Relaxed structures: CaSnP2O8

In CaSnP2O8, a fraction x of the Ca atoms was replaced by Mg. Every composition used one cell of 24 atoms with 2 of these sites, and the atoms and the lattice relaxed.

CaSnP2O8 (C2/m), relaxed in r2SCAN (VASP):
{"group": "C2/m", "cell": {"a": 7.991, "b": 5.277, "c": 7.184, "beta": 91.56}, "sites": [["Ca", "2a", 0, 0, 0], ["O", "4i", 0.2195, 0.5, 0.0877], ["O", "4i", 0.2473, 0, 0.5536], ["O", "8j", 0.0254, 0.2591, 0.2862], ["P", "4i", 0.1381, 0.5, 0.2724], ["Sn", "2c", 0, 0, 0.5]]}

CaSnP2O8 (C2/m), relaxed in PBEsol (VASP):
{"group": "C2/m", "cell": {"a": 8.006, "b": 5.285, "c": 7.18, "beta": 91.27}, "sites": [["Ca", "2a", 0, 0, 0], ["O", "4i", 0.2237, 0.5, 0.087], ["O", "4i", 0.2482, 0, 0.5502], ["O", "8j", 0.0258, 0.258, 0.2841], ["P", "4i", 0.1398, 0.5, 0.2724], ["Sn", "2c", 0, 0, 0.5]]}

CaSnP2O8 (C2/m), relaxed in r2SCAN+rVV10 (VASP):
{"group": "C2/m", "cell": {"a": 7.899, "b": 5.267, "c": 7.127, "beta": 92.07}, "sites": [["Ca", "2a", 0, 0, 0], ["O", "4i", 0.2158, 0.5, 0.0852], ["O", "4i", 0.2498, 0.5, 0.4485], ["O", "8j", 0.0207, 0.2586, 0.2847], ["P", "4i", 0.1344, 0.5, 0.2712], ["Sn", "2c", 0, 0, 0.5]]}

CaMgSn2P4O16 (C2/m), relaxed in PBEsol (VASP):
{"group": "C2/m", "cell": {"a": 15.801, "b": 5.295, "c": 8.012, "beta": 119.58}, "sites": [["Ca", "2d", 0, 0.5, 0.5], ["Mg", "2a", 0, 0, 0], ["O", "4i", 0.0318, 0.5, 0.2612], ["O", "4i", 0.0418, 0, 0.7976], ["O", "4i", 0.2208, 0.5, 0.4726], ["O", "4i", 0.2297, 0, 0.9833], ["O", "8j", 0.1348, 0.2545, 0.1658], ["O", "8j", 0.139, 0.2376, 0.6746], ["P", "4i", 0.1287, 0.5, 0.2716], ["P", "4i", 0.1348, 0, 0.7888], ["Sn", "4i", 0.2492, 0, 0.2512]]}

CaMgSn2P4O16 (C2/m), relaxed in r2SCAN+rVV10 (VASP):
{"group": "C2/m", "cell": {"a": 15.643, "b": 5.285, "c": 7.913, "beta": 119.97}, "sites": [["Ca", "2d", 0, 0.5, 0.5], ["Mg", "2a", 0, 0, 0], ["O", "4i", 0.0292, 0.5, 0.2534], ["O", "4i", 0.0403, 0, 0.7901], ["O", "4i", 0.2196, 0.5, 0.4691], ["O", "4i", 0.2293, 0, 0.9821], ["O", "8j", 0.1334, 0.2546, 0.1613], ["O", "8j", 0.1397, 0.2363, 0.6711], ["P", "4i", 0.1268, 0.5, 0.2657], ["P", "4i", 0.1343, 0, 0.7842], ["Sn", "4i", 0.2486, 0, 0.2515]]}

MgSnP2O8 (C2/m), relaxed in PBEsol (VASP):
{"group": "C2/m", "cell": {"a": 7.931, "b": 5.268, "c": 6.58, "beta": 91.18}, "sites": [["Mg", "2a", 0, 0, 0], ["O", "4i", 0.2426, 0, 0.0644], ["O", "4i", 0.2489, 0.5, 0.5442], ["O", "8j", 0.0341, 0.2575, 0.7399], ["P", "4i", 0.1515, 0.5, 0.7455], ["Sn", "2c", 0, 0, 0.5]]}
